Relaxed crystal structures

MnS (P63/mmc), relaxed in r2SCAN+U:
{"group": "P6_3/mmc", "cell": {"a": 3.657, "c": 6.123}, "sites": [["Mn", "2a", 0, 0, 0], ["S", "2c", "1/3", "2/3", 0.25]]}

VTe (P63/mmc), relaxed in r2SCAN:
{"group": "P6_3/mmc", "cell": {"a": 4.204, "c": 5.996}, "sites": [["V", "2a", 0, 0, 0], ["Te", "2c", "1/3", "2/3", 0.25]]}

KF (P63/mmc), relaxed in r2SCAN:
{"group": "P6_3/mmc", "cell": {"a": 3.702, "c": 12.644}, "sites": [["K", "2a", 0, 0, 0], ["K", "2d", "1/3", "2/3", 0.75], ["F", "4f", "1/3", "2/3", 0.1236]]}
